Relaxed point defects in Fe2TiSi (Cm)

Each is one defect in a periodic cell, named by the atoms that it adds and removes. Nearby atoms may have rearranged, and its site needn't be the most stable one. Unless it was free, the lattice is the bulk crystal's, which may come from another functional.

One interstitial C atom (CFe24Si12Ti12, net moment 37.2 μB), relaxed in r2SCAN with the lattice free:
49
Lattice="0.0797 -4.8314 -7.8924 -0.0335 -4.6783 7.7969 -8.1563 -4.715 0.0132" pbc="T T T"
Si -3.959 -7.162 -7.879
Fe -7.434 -8.314 -5.965
Si -5.462 -7.147 -5.903
Fe -3.41 -5.928 -5.905
Si -1.392 -4.742 -5.922
Ti -5.327 -9.536 -4.533
Ti -1.287 -7.177 -4.481
Si -7.992 -9.58 -4.038
Si -3.973 -7.157 -3.932
Ti -6.736 -7.16 -3.443
Ti -2.638 -4.784 -3.447
Fe -0.55 -3.688 -2.252
Fe -0.607 -8.339 -2.053
Fe -0.583 -6.026 -2.05
Fe -4.645 -10.677 -2.046
Fe -6.646 -9.538 -2.039
Fe -4.693 -8.343 -1.988
Fe -2.592 -7.132 -1.991
Fe -4.704 -5.913 -1.984
C -1.033 -2.882 -0.8
Ti -6.725 -11.872 -0.567
Ti -2.691 -9.434 -0.531
Ti -6.858 -7.103 -0.483
Ti -2.648 -4.672 -0.497
Si -8.01 -9.558 -0.096
Si -3.981 -7.069 -0.059
Fe -5.404 -9.473 0.427
Fe -1.31 -7.087 0.404
Fe -5.416 -4.715 0.474
Fe -1.476 -2.05 0.726
Fe -7.493 -10.648 1.904
Fe -7.512 -8.261 1.886
Fe -3.414 -8.255 1.889
Si -5.511 -7.085 1.926
Fe -7.509 -5.905 1.912
Fe -3.416 -5.861 1.899
Si -1.432 -4.694 1.94
Fe -3.437 -3.51 1.955
Ti -5.411 -9.456 3.338
Ti -1.327 -7.096 3.302
Si -8.106 -9.443 3.903
Si -4.016 -7.077 3.89
Ti -6.76 -7.085 4.4
Ti -2.693 -4.724 4.428
Fe -6.732 -9.434 5.852
Fe -4.731 -8.27 5.851
Fe -2.653 -7.073 5.873
Fe -0.664 -5.919 5.859
Si -8.116 -9.352 7.794
